Relaxed point defects in YTa3N6 (P21/m)

Each is one defect in a periodic cell, named by the atoms that it adds and removes. Nearby atoms may have rearranged, and its site needn't be the most stable one. Unless it was free, the lattice is the bulk crystal's, which may come from another functional.

Mo in place of one Ta atom (MoN48Ta23Y8, charge +1), loosely relaxed in r2SCAN:
80
Lattice="-5.8451 0 -8.4467 8.5313 -6.3016 0.0018 -8.5313 -6.3016 -0.0018" pbc="T T T"
Ta -8.603 -8.638 -8.379
Ta -8.571 -5.489 -8.368
Ta -0.062 -5.488 -8.368
Ta -8.6 -2.335 -8.373
N -7.181 -10.249 -8.057
N -7.159 -7.1 -8.057
N 1.351 -7.088 -8.053
N -7.157 -3.928 -8.06
N -10.608 -8.651 -7.625
N -2.069 -8.679 -7.613
N -10.587 -5.516 -7.619
N -2.06 -5.512 -7.604
Y -5.771 -11.792 -6.774
Y -5.758 -8.638 -6.822
Y -5.763 -5.496 -6.777
Y -5.755 -2.338 -6.834
N -3.882 -10.235 -6.466
N -3.873 -7.078 -6.456
N -3.88 -3.92 -6.469
N -3.889 -0.771 -6.465
N -8.614 -8.629 -6.185
N -0.063 -8.646 -6.174
N -8.53 -5.486 -6.188
N -0.054 -5.501 -6.17
Ta -2.625 -8.684 -5.672
Ta -11.21 -5.528 -5.702
Ta -2.604 -5.517 -5.664
Ta -2.618 -2.362 -5.681
N -6.304 -10.14 -5.052
N -6.283 -7.058 -4.983
Ta -8.35 -7.008 -4.954
N 2.255 -7.038 -4.975
Ta -8.387 -3.878 -4.954
N -6.285 -3.873 -5.008
Ta 0.182 -3.856 -4.987
Ta 0.192 -7.03 -4.947
N -10.387 -7.067 -4.552
N -1.866 -10.248 -4.531
N -1.853 -7.082 -4.526
N -1.859 -3.924 -4.53
N -3.977 -8.677 -3.908
N -3.981 -5.521 -3.909
N 4.501 -5.546 -3.904
N -3.976 -2.347 -3.892
Ta -6.032 -8.798 -3.555
Ta 2.514 -8.828 -3.573
N 0.461 -8.678 -3.459
Ta -6.013 -5.648 -3.468
N -8.078 -5.538 -3.468
N 0.495 -5.539 -3.462
N 0.455 -2.398 -3.465
Mo 2.508 -5.682 -3.418
Ta -3.233 -10.234 -2.757
Ta -3.211 -7.09 -2.766
Ta 5.377 -7.084 -2.756
Ta -3.213 -3.926 -2.763
N -5.785 -7.139 -2.266
N 2.664 -7.058 -2.272
N -5.787 -3.959 -2.276
N 2.737 -4.047 -2.333
N -1.964 -11.82 -1.989
N -1.972 -8.687 -1.983
N -1.951 -5.52 -1.989
N -1.953 -2.363 -1.981
Y -0.09 -10.239 -1.662
Y -0.088 -7.09 -1.653
Y -0.085 -3.943 -1.666
Y -0.075 -0.791 -1.653
N 4.713 -7.094 -0.852
N -3.77 -7.078 -0.829
N -3.77 -3.941 -0.828
N 4.721 -3.935 -0.83
N 1.324 -8.648 -0.402
N -7.213 -5.506 -0.404
N 1.313 -5.508 -0.376
N 1.324 -2.374 -0.419
Ta 2.752 -10.267 -0.087
Ta -5.773 -7.106 -0.092
Ta 2.724 -7.112 -0.015
Ta 2.723 -3.966 -0.045

Mo in place of one Ta atom (MoN48Ta23Y8, charge -1), loosely relaxed in r2SCAN:
80
Lattice="-5.8451 0 -8.4467 8.5313 -6.3016 0.0018 -8.5313 -6.3016 -0.0018" pbc="T T T"
Ta -8.58 -8.66 -8.368
Ta -8.572 -5.496 -8.36
Ta -0.037 -5.499 -8.366
Ta -8.581 -2.337 -8.369
N -7.179 -10.236 -8.129
N -7.179 -7.111 -8.124
N 1.35 -7.107 -8.131
N -7.171 -3.954 -8.131
N -2.052 -8.672 -7.567
N -10.57 -5.516 -7.569
N -2.022 -5.521 -7.558
N -2.055 -2.361 -7.583
Y -5.823 -8.676 -6.787
Y -5.851 -5.525 -6.772
Y 2.665 -5.525 -6.754
Y -5.816 -2.371 -6.788
N -3.962 -10.245 -6.436
N -3.965 -7.078 -6.44
N -3.949 -3.944 -6.441
N -3.959 -0.786 -6.44
N 0.156 -8.657 -6.26
N -8.357 -5.507 -6.256
N 0.202 -5.505 -6.263
N -8.423 -8.66 -6.24
Ta -2.732 -8.718 -5.678
Ta -2.807 -5.558 -5.717
Ta -11.352 -5.548 -5.731
Ta -2.702 -2.389 -5.683
N -6.265 -10.211 -4.976
N -6.285 -7.072 -4.961
N 2.27 -7.132 -4.972
Ta -8.305 -6.999 -4.989
Ta 0.204 -7.019 -4.985
Ta -8.293 -3.856 -4.987
N -6.284 -3.939 -4.966
Ta 0.186 -3.872 -4.975
N -10.396 -7.082 -4.652
N -1.849 -7.096 -4.664
N -1.859 -10.256 -4.642
N -1.856 -3.95 -4.637
N -3.985 -8.683 -3.811
N -3.989 -5.528 -3.809
N 4.477 -5.521 -3.788
N -3.983 -2.363 -3.822
Ta -6.053 -8.824 -3.481
N 0.421 -8.683 -3.515
Ta 2.495 -8.62 -3.501
N -8.109 -5.551 -3.502
Mo 2.483 -5.574 -3.517
N 0.462 -5.546 -3.525
N 0.433 -2.419 -3.5
Ta -6.054 -5.58 -3.444
Ta -3.057 -10.209 -2.783
Ta -3.078 -7.065 -2.762
Ta 5.492 -7.074 -2.766
Ta -3.126 -3.926 -2.78
N -6.002 -7.121 -2.221
N 2.46 -7.098 -2.17
N 2.474 -3.99 -2.158
N -5.984 -3.945 -2.238
N -1.875 -11.838 -2.019
N -1.882 -8.684 -2.022
N -1.881 -5.533 -2.029
N -1.892 -2.368 -2.022
Y -0.004 -10.243 -1.67
Y -8.53 -7.105 -1.666
Y 0.003 -7.092 -1.663
Y -0.009 -3.959 -1.66
N -3.812 -10.251 -0.918
N -3.8 -7.096 -0.901
N 4.708 -7.101 -0.92
N -3.793 -3.952 -0.895
N 1.319 -8.681 -0.333
N -7.209 -5.508 -0.346
N 1.306 -5.521 -0.317
N 1.314 -2.354 -0.335
Ta 2.738 -10.257 -0.118
Ta -5.799 -7.123 -0.115
Ta 2.73 -7.102 -0.102
Ta 2.736 -3.978 -0.095

Mo in place of one Ta atom (MoN48Ta23Y8, charge -3), loosely relaxed in r2SCAN:
80
Lattice="-5.8451 0 -8.4467 8.5313 -6.3016 0.0018 -8.5313 -6.3016 -0.0018" pbc="T T T"
Ta -8.583 -8.645 -8.342
Ta -8.584 -5.504 -8.332
Ta -0.038 -5.504 -8.321
Ta -8.585 -2.362 -8.34
N -7.178 -10.25 -8.124
N -7.17 -7.097 -8.126
N 1.346 -7.096 -8.126
N -7.169 -3.939 -8.124
N -2.049 -8.664 -7.542
N -10.577 -5.512 -7.542
N -2.038 -5.51 -7.534
N -2.052 -2.356 -7.543
Y -5.86 -8.662 -6.779
Y -5.874 -5.525 -6.772
Y -5.862 -2.371 -6.774
Y 2.659 -5.525 -6.72
N -3.994 -10.233 -6.415
N -3.984 -7.083 -6.406
N -3.988 -3.935 -6.406
N -3.992 -0.781 -6.413
N -8.337 -8.657 -6.265
N 0.199 -8.658 -6.261
N -8.316 -5.504 -6.274
N 0.22 -5.509 -6.236
Ta -2.787 -8.7 -5.681
Ta -11.362 -5.543 -5.699
Ta -2.821 -5.542 -5.689
Ta -2.789 -2.394 -5.68
N -6.272 -10.189 -4.959
Ta 0.205 -7.108 -4.98
Ta 0.199 -3.873 -4.983
N -6.284 -7.068 -4.93
N 2.26 -7.136 -4.946
Ta -8.316 -7.031 -4.949
Ta -8.317 -3.936 -4.938
N -6.283 -3.942 -4.929
N -1.869 -10.245 -4.654
N -10.404 -7.088 -4.652
N -1.862 -7.092 -4.651
N -1.857 -3.941 -4.654
N -3.989 -8.664 -3.771
N -3.989 -5.514 -3.771
N 4.5 -5.504 -3.77
N -3.993 -2.36 -3.775
Ta -6.043 -8.763 -3.482
N 0.411 -8.659 -3.496
Ta 2.483 -8.617 -3.477
N -8.133 -5.522 -3.506
Ta -6.035 -5.537 -3.457
N 0.479 -5.525 -3.504
Mo 2.425 -5.532 -3.481
N 0.421 -2.389 -3.497
Ta -3.055 -7.075 -2.753
Ta 5.469 -7.047 -2.762
Ta -3.028 -10.232 -2.744
Ta -3.029 -3.902 -2.736
N -6.075 -7.092 -2.181
N -6.086 -3.947 -2.179
N 2.438 -7.089 -2.142
N 2.447 -3.961 -2.141
N -1.866 -11.818 -2.024
N -1.866 -8.663 -2.012
N -1.854 -5.515 -2.024
N -1.866 -2.374 -2.011
Y 0.012 -10.235 -1.655
Y -8.528 -7.081 -1.66
Y 0.019 -7.083 -1.645
Y 0.029 -3.933 -1.642
N -3.811 -7.087 -0.9
N 4.719 -7.087 -0.899
N -3.817 -3.944 -0.9
N 4.717 -3.947 -0.897
N 1.307 -8.655 -0.306
N -7.229 -5.512 -0.304
N 1.309 -5.505 -0.288
N 1.309 -2.359 -0.307
Ta 2.715 -10.252 -0.113
Ta -5.817 -7.092 -0.115
Ta 2.729 -7.095 -0.095
Ta 2.735 -3.948 -0.091

Mo in place of one Ta atom (MoN48Ta23Y8, atomic moments summing to 0.9 μB), loosely relaxed in r2SCAN:
80
Lattice="-5.8451 0 -8.4467 8.5313 -6.3016 0.0018 -8.5313 -6.3016 -0.0018" pbc="T T T"
Ta -8.587 -8.649 -8.371
Ta -8.564 -5.501 -8.355
Ta -0.052 -5.496 -8.37
Ta -8.588 -2.342 -8.376
N -7.179 -10.244 -8.121
N -7.163 -7.105 -8.119
N 1.35 -7.108 -8.118
N -7.164 -3.939 -8.122
N -2.055 -8.673 -7.578
N -10.567 -5.521 -7.559
N -2.036 -5.517 -7.568
N -2.06 -2.361 -7.58
Y -5.814 -8.658 -6.808
Y -5.827 -5.509 -6.778
Y 2.675 -5.504 -6.767
Y -5.813 -2.362 -6.817
N -3.947 -7.082 -6.451
N -3.946 -3.938 -6.452
N -3.95 -10.234 -6.448
N -3.964 -0.778 -6.445
N 0.162 -5.503 -6.254
N 0.103 -8.659 -6.241
N -8.436 -8.64 -6.243
N -8.348 -5.496 -6.245
Ta -2.713 -8.695 -5.683
Ta -11.351 -5.546 -5.708
Ta -2.761 -5.546 -5.698
Ta -2.709 -2.387 -5.678
N -6.276 -10.174 -4.998
N -6.271 -7.063 -4.957
N 2.258 -7.099 -4.955
Ta -8.321 -6.996 -4.983
Ta 0.217 -7.016 -4.984
Ta -8.344 -3.86 -4.979
N -6.273 -3.892 -4.972
Ta 0.189 -3.856 -4.995
N -10.392 -7.076 -4.65
N -1.859 -10.255 -4.631
N -1.85 -7.088 -4.637
N -1.861 -3.944 -4.634
N -3.984 -8.68 -3.823
N -3.989 -5.529 -3.826
N 4.495 -5.524 -3.808
N -3.982 -2.358 -3.834
Ta -6.049 -8.837 -3.51
Ta 2.499 -8.789 -3.539
N 0.43 -8.696 -3.499
Mo 2.468 -5.645 -3.456
N -8.099 -5.548 -3.499
N 0.452 -5.534 -3.524
N 0.433 -2.407 -3.5
Ta -6.042 -5.656 -3.447
Ta -3.094 -10.212 -2.775
Ta -3.1 -7.067 -2.764
Ta 5.465 -7.065 -2.766
Ta -3.139 -3.92 -2.763
N -5.965 -7.134 -2.21
N 2.515 -7.066 -2.222
N -5.932 -3.961 -2.235
N 2.513 -4.016 -2.199
N -1.892 -11.837 -2.015
N -1.897 -8.684 -2.013
N -1.894 -5.529 -2.02
N -1.906 -2.375 -2.018
Y -0.02 -10.249 -1.666
Y -8.541 -7.104 -1.663
Y -0.018 -7.092 -1.67
Y -0.022 -3.954 -1.671
N -3.793 -7.092 -0.882
N 4.702 -7.103 -0.912
N -3.788 -3.958 -0.872
N 4.718 -3.944 -0.898
N 1.327 -8.668 -0.362
N -7.208 -5.508 -0.352
N 1.319 -2.362 -0.353
N 1.314 -5.524 -0.332
Ta 2.747 -10.271 -0.093
Ta -5.787 -7.12 -0.096
Ta 2.722 -7.113 -0.081
Ta 2.725 -3.968 -0.087

Mo in place of one Ta atom (MoN48Ta23Y8, charge -2, atomic moments summing to 1 μB), loosely relaxed in r2SCAN:
80
Lattice="-5.8451 0 -8.4467 8.5313 -6.3016 0.0018 -8.5313 -6.3016 -0.0018" pbc="T T T"
Ta -8.574 -8.585 -8.352
Mo -8.566 -5.5 -8.35
Ta -0.028 -5.492 -8.345
Ta -8.571 -2.405 -8.344
N -7.154 -10.238 -8.124
N -7.123 -7.099 -8.123
N 1.378 -7.072 -8.121
N -7.122 -3.892 -8.119
N -10.561 -5.502 -7.558
N -2.033 -5.5 -7.553
N -2.038 -8.656 -7.546
N -10.575 -8.642 -7.548
Y -5.831 -8.649 -6.796
Y -5.873 -5.495 -6.836
Y 2.697 -5.498 -6.783
Y -5.834 -2.351 -6.793
N -3.968 -10.225 -6.433
N -3.974 -7.076 -6.431
N -3.973 -3.917 -6.431
N -3.977 -0.754 -6.438
N -8.337 -8.645 -6.256
N -8.308 -5.483 -6.267
N 0.188 -8.629 -6.241
N 0.191 -5.49 -6.24
Ta -2.763 -8.703 -5.678
Ta -11.312 -5.563 -5.693
Ta -2.798 -5.556 -5.698
Ta -2.773 -2.419 -5.672
Ta -8.337 -7.002 -4.996
Ta 0.208 -7.022 -4.981
Ta -8.337 -3.879 -4.991
Ta 0.211 -3.849 -4.985
N -6.258 -10.202 -4.937
N -6.258 -7.057 -4.934
N 2.275 -7.049 -4.932
N -6.253 -3.907 -4.928
N -10.382 -7.085 -4.656
N -1.854 -7.078 -4.662
N -1.849 -3.94 -4.666
N -1.85 -10.23 -4.649
N -3.978 -8.652 -3.791
N -3.976 -5.508 -3.785
N 4.556 -5.505 -3.791
N -3.978 -2.359 -3.797
Ta 2.482 -8.757 -3.469
Ta -6.044 -8.718 -3.476
N 0.431 -8.669 -3.502
Ta -6.037 -5.583 -3.504
Ta 2.486 -5.586 -3.462
N -8.112 -5.52 -3.521
N 0.433 -5.525 -3.499
N 0.426 -2.377 -3.506
Ta -3.077 -10.242 -2.74
Ta -3.057 -7.089 -2.75
Ta 5.449 -7.094 -2.737
Ta -3.049 -3.941 -2.737
N -6.042 -7.088 -2.189
N 2.528 -7.092 -2.19
N -6.04 -3.947 -2.181
N 2.523 -3.937 -2.194
N -1.872 -11.808 -2.021
N -1.866 -8.655 -2.015
N -1.857 -5.503 -2.01
N -1.862 -2.36 -2.019
Y -0.003 -10.226 -1.665
Y -8.537 -7.072 -1.667
Y 0.007 -7.082 -1.664
Y 0.009 -3.917 -1.661
N -3.795 -10.224 -0.879
N -3.813 -7.076 -0.912
N 4.741 -7.082 -0.877
N -3.812 -3.916 -0.909
N 1.332 -8.644 -0.328
N -7.207 -5.499 -0.329
N 1.335 -5.501 -0.334
N 1.333 -2.355 -0.327
Ta 2.739 -10.25 -0.091
Ta -5.795 -7.077 -0.099
Ta 2.747 -7.094 -0.091
Ta 2.746 -3.93 -0.093

Mo in place of one Ta atom (MoN48Ta23Y8, charge +1), loosely relaxed in HSE06:
80
Lattice="-5.8451 0 -8.4467 8.5313 -6.3016 0.0018 -8.5313 -6.3016 -0.0018" pbc="T T T"
Ta -8.606 -8.638 -8.382
Ta -8.575 -5.49 -8.373
Ta -0.069 -5.492 -8.369
Ta -8.602 -2.334 -8.377
N -7.192 -10.251 -8.052
N -7.166 -7.099 -8.052
N -7.165 -3.926 -8.056
N 1.346 -7.087 -8.045
N -10.606 -8.653 -7.631
N -2.067 -8.678 -7.616
N -10.584 -5.516 -7.623
N -2.06 -5.514 -7.606
Y -5.767 -11.785 -6.771
Y -5.751 -8.639 -6.826
Y -5.753 -5.494 -6.782
Y -5.742 -2.342 -6.841
N -3.869 -10.235 -6.467
N -3.86 -7.081 -6.459
N -3.865 -3.922 -6.469
N -3.877 -0.772 -6.471
N -8.635 -8.628 -6.174
N -0.081 -8.642 -6.163
N -8.534 -5.483 -6.185
N -0.07 -5.5 -6.158
Ta -2.612 -8.681 -5.672
Ta -11.203 -5.528 -5.707
Ta -2.597 -5.517 -5.664
Ta -2.605 -2.361 -5.684
N -6.309 -10.135 -5.052
N -6.286 -7.054 -4.983
Ta -8.348 -6.997 -4.957
N 2.254 -7.028 -4.967
Ta -8.388 -3.872 -4.955
N -6.289 -3.872 -5.01
Ta 0.182 -3.847 -4.983
Ta 0.196 -7.023 -4.941
N -10.388 -7.067 -4.555
N -1.869 -10.247 -4.534
N -1.851 -7.081 -4.526
N -1.861 -3.925 -4.533
N -3.975 -8.679 -3.906
N -3.978 -5.522 -3.908
N 4.506 -5.549 -3.902
N -3.977 -2.345 -3.888
Ta -6.035 -8.805 -3.563
Ta 2.51 -8.837 -3.581
N 0.464 -8.685 -3.457
Ta -6.01 -5.655 -3.469
N -8.072 -5.543 -3.467
N 0.518 -5.544 -3.457
N 0.461 -2.402 -3.463
Mo 2.512 -5.695 -3.412
Ta -3.248 -10.239 -2.759
Ta -3.218 -7.091 -2.767
Ta 5.373 -7.081 -2.758
Ta -3.227 -3.928 -2.764
N -5.771 -7.141 -2.275
N 2.656 -7.043 -2.283
N 2.749 -4.06 -2.349
N -5.769 -3.96 -2.286
N -1.974 -11.821 -1.986
N -1.988 -8.687 -1.979
N -1.964 -5.517 -1.986
N -1.965 -2.36 -1.981
Y -0.101 -10.239 -1.657
Y -0.096 -3.943 -1.659
Y -0.099 -7.092 -1.646
Y -0.074 -0.793 -1.648
N 4.707 -7.094 -0.854
N -3.77 -7.078 -0.828
N -3.772 -3.938 -0.826
N 4.719 -3.937 -0.829
N 1.332 -8.648 -0.404
N -7.208 -5.505 -0.406
N 1.316 -5.506 -0.376
N 1.332 -2.375 -0.422
Ta 2.755 -10.268 -0.084
Ta -5.765 -7.104 -0.092
Ta 2.723 -7.111 -0.01
Ta 2.723 -3.967 -0.042

Mo in place of one Ta atom (MoN48Ta23Y8, atomic moments summing to 0.9 μB), relaxed in HSE06:
80
Lattice="-5.8451 0 -8.4467 8.5313 -6.3016 0.0018 -8.5313 -6.3016 -0.0018" pbc="T T T"
Ta -8.591 -8.641 -8.388
Ta -8.573 -5.495 -8.377
Ta -0.047 -5.487 -8.37
Ta -8.588 -2.342 -8.396
N -7.172 -10.246 -8.1
N -7.17 -7.112 -8.103
N 1.348 -7.113 -8.095
N -7.168 -3.944 -8.102
N -10.597 -8.662 -7.607
N -2.059 -8.671 -7.608
N -10.572 -5.522 -7.598
N -2.034 -5.518 -7.581
Y -5.779 -8.658 -6.81
Y -5.823 -5.511 -6.786
Y 2.701 -5.51 -6.754
Y -5.783 -2.365 -6.808
N -3.919 -10.236 -6.459
N -3.933 -0.769 -6.458
N -3.919 -7.079 -6.447
N -3.917 -3.937 -6.446
N 0.031 -8.657 -6.219
N -8.5 -8.643 -6.228
N -8.411 -5.501 -6.238
N 0.143 -5.497 -6.231
Ta -2.656 -8.694 -5.686
Ta -2.752 -5.553 -5.706
Ta -11.298 -5.548 -5.728
Ta -2.664 -2.397 -5.677
N -6.28 -10.166 -4.989
N -6.284 -7.053 -4.966
N 2.253 -7.121 -4.96
Ta -8.331 -6.977 -4.98
Ta 0.232 -7.024 -5.014
Ta -8.332 -3.859 -4.971
N -6.288 -3.905 -4.981
Ta 0.191 -3.829 -4.996
N -1.87 -10.253 -4.605
N -10.403 -7.074 -4.621
N -1.849 -7.08 -4.619
N -1.857 -3.948 -4.609
N -3.974 -2.37 -3.863
N -3.977 -8.673 -3.844
N -3.986 -5.532 -3.831
N 4.487 -5.521 -3.843
Ta -6.05 -8.821 -3.498
Ta 2.488 -8.763 -3.513
N 0.432 -8.712 -3.491
N -8.106 -5.557 -3.494
Ta -6.043 -5.645 -3.459
N 0.5 -5.553 -3.507
Mo 2.449 -5.614 -3.458
N 0.434 -2.421 -3.488
Ta -3.139 -10.21 -2.78
Ta -3.108 -7.063 -2.772
Ta 5.384 -7.05 -2.774
Ta -3.159 -3.909 -2.769
N -5.958 -7.129 -2.226
N 2.58 -7.101 -2.232
N -5.908 -3.963 -2.245
N 2.587 -3.992 -2.201
N -1.931 -11.842 -2.012
N -1.92 -8.692 -2.008
N -1.902 -5.535 -2.01
N -1.937 -2.378 -2.006
Y -0.044 -10.255 -1.658
Y -8.582 -7.111 -1.665
Y -0.021 -7.104 -1.665
Y -0.034 -3.956 -1.654
N -3.794 -7.096 -0.88
N 4.722 -7.093 -0.877
N -3.789 -3.96 -0.867
N 4.734 -3.949 -0.871
N 1.325 -8.661 -0.371
N -7.216 -5.507 -0.363
N 1.316 -2.364 -0.361
N 1.321 -5.52 -0.35
Ta 2.742 -10.28 -0.095
Ta -5.799 -7.126 -0.102
Ta 2.738 -7.116 -0.092
Ta 2.747 -3.978 -0.078

Mo in place of one Ta atom (MoN48Ta23Y8, charge -1), loosely relaxed in HSE06:
80
Lattice="-5.8451 0 -8.4467 8.5313 -6.3016 0.0018 -8.5313 -6.3016 -0.0018" pbc="T T T"
Ta -8.587 -8.655 -8.385
Ta -8.576 -5.497 -8.379
Ta -0.032 -5.496 -8.368
Ta -8.583 -2.337 -8.386
N -7.179 -10.241 -8.116
N -7.185 -7.117 -8.109
N 1.348 -7.114 -8.114
N -7.18 -3.956 -8.115
N -10.593 -8.661 -7.609
N -2.056 -8.672 -7.595
N -10.574 -5.517 -7.609
N -2.022 -5.521 -7.568
Y -5.802 -8.681 -6.794
Y -5.849 -5.527 -6.77
Y -5.799 -2.382 -6.791
Y 2.682 -5.528 -6.732
N -3.927 -10.247 -6.439
N -3.939 -7.08 -6.436
N -3.921 -3.942 -6.434
N -3.93 -0.78 -6.447
N -8.486 -8.667 -6.231
N 0.091 -8.653 -6.239
N -8.411 -5.508 -6.248
N 0.186 -5.506 -6.245
Ta -11.302 -5.554 -5.752
Ta -2.686 -8.724 -5.684
Ta -2.801 -5.562 -5.716
Ta -2.669 -2.391 -5.687
N -6.271 -10.192 -4.989
N 2.266 -7.158 -4.993
N -6.299 -7.073 -4.977
Ta -8.301 -6.987 -4.988
Ta 0.204 -7.024 -5.004
N -6.295 -3.958 -4.989
Ta -8.277 -3.86 -4.98
Ta 0.178 -3.847 -4.978
N -1.87 -10.258 -4.621
N -10.403 -7.081 -4.634
N -1.847 -7.089 -4.642
N -1.858 -3.953 -4.614
N -3.978 -8.681 -3.826
N -3.986 -5.533 -3.816
N 4.475 -5.529 -3.803
N -3.977 -2.365 -3.837
Ta -6.052 -8.835 -3.485
N 0.431 -8.696 -3.502
Ta 2.486 -8.549 -3.496
N -8.113 -5.553 -3.505
N 0.501 -5.561 -3.515
Mo 2.468 -5.54 -3.533
N 0.432 -2.43 -3.494
Ta -6.053 -5.561 -3.44
Ta -3.095 -10.208 -2.789
Ta -3.088 -7.064 -2.764
Ta 5.456 -7.06 -2.767
Ta -3.155 -3.91 -2.782
N -5.957 -3.947 -2.252
N -5.998 -7.115 -2.232
N 2.499 -7.109 -2.153
N 2.521 -3.968 -2.15
N -1.896 -11.843 -2.016
N -1.901 -8.692 -2.016
N -1.894 -5.542 -2.017
N -1.915 -2.373 -2.012
Y -0.02 -10.249 -1.666
Y -8.547 -7.11 -1.665
Y 0.007 -7.097 -1.654
Y -0.015 -3.963 -1.648
N -3.801 -7.103 -0.897
N 4.722 -7.092 -0.893
N -3.791 -3.951 -0.886
N 4.733 -3.959 -0.892
N -7.215 -5.508 -0.355
N 1.314 -8.683 -0.337
N 1.313 -5.517 -0.318
N 1.308 -2.354 -0.34
Ta 2.734 -10.262 -0.129
Ta -5.804 -7.123 -0.126
Ta 2.745 -7.104 -0.093
Ta 2.749 -3.98 -0.084

Mo in place of one Ta atom (MoN48Ta23Y8, charge -3), loosely relaxed in HSE06:
80
Lattice="-5.8451 0 -8.4467 8.5313 -6.3016 0.0018 -8.5313 -6.3016 -0.0018" pbc="T T T"
Ta -8.586 -8.641 -8.356
Ta -8.586 -2.366 -8.352
Ta -8.582 -5.506 -8.344
Ta -0.031 -5.504 -8.324
N -7.187 -10.253 -8.124
N -7.173 -7.102 -8.124
N 1.34 -7.096 -8.124
N -7.176 -3.936 -8.125
N -2.049 -8.665 -7.546
N -10.577 -5.514 -7.545
N -2.038 -5.508 -7.535
N -2.053 -2.355 -7.547
Y -5.857 -8.667 -6.784
Y -5.874 -5.519 -6.773
Y -5.861 -2.382 -6.776
Y 2.659 -5.52 -6.709
N -3.981 -10.234 -6.418
N -3.975 -7.084 -6.405
N -3.974 -3.933 -6.403
N -3.986 -0.779 -6.417
N -8.346 -8.656 -6.269
N 0.19 -8.66 -6.264
N -8.312 -5.505 -6.283
N 0.216 -5.51 -6.221
Ta -2.781 -8.702 -5.683
Ta -11.348 -5.548 -5.702
Ta -2.816 -5.544 -5.688
Ta -2.784 -2.389 -5.683
N -6.278 -10.178 -4.966
N 2.251 -7.151 -4.955
Ta 0.206 -7.133 -4.998
Ta 0.2 -3.852 -5.002
N -6.295 -7.06 -4.932
Ta -8.304 -7.016 -4.949
Ta -8.303 -3.951 -4.935
N -6.293 -3.95 -4.926
N -1.872 -10.246 -4.66
N -10.406 -7.085 -4.653
N -1.863 -7.091 -4.652
N -1.858 -3.941 -4.657
N -3.989 -8.666 -3.766
N -3.987 -5.515 -3.765
N 4.495 -5.506 -3.763
N -3.993 -2.36 -3.77
Ta -6.052 -8.783 -3.479
N 0.417 -8.651 -3.5
Ta 2.473 -8.589 -3.469
N -8.132 -5.521 -3.506
Ta -6.039 -5.534 -3.451
N 0.51 -5.524 -3.506
Mo 2.4 -5.523 -3.482
N 0.427 -2.397 -3.502
Ta -3.061 -7.077 -2.754
Ta 5.46 -7.044 -2.763
Ta -3.032 -10.237 -2.745
Ta -3.033 -3.899 -2.736
N -6.076 -7.089 -2.183
N -6.092 -3.948 -2.178
N 2.447 -7.106 -2.131
N 2.453 -3.94 -2.13
N -1.875 -11.818 -2.023
N -1.875 -8.664 -2.008
N -1.857 -5.517 -2.015
N -1.874 -2.376 -2.009
Y 0.012 -10.236 -1.654
Y -8.531 -7.077 -1.659
Y 0.02 -7.086 -1.64
Y 0.028 -3.928 -1.636
N -3.812 -7.089 -0.902
N 4.725 -7.085 -0.896
N -3.818 -3.943 -0.903
N 4.722 -3.949 -0.895
N 1.311 -8.653 -0.301
N -7.219 -5.515 -0.304
N 1.316 -5.503 -0.287
N 1.311 -2.359 -0.302
Ta 2.711 -10.253 -0.108
Ta -5.822 -7.092 -0.112
Ta 2.735 -7.097 -0.086
Ta 2.739 -3.947 -0.083
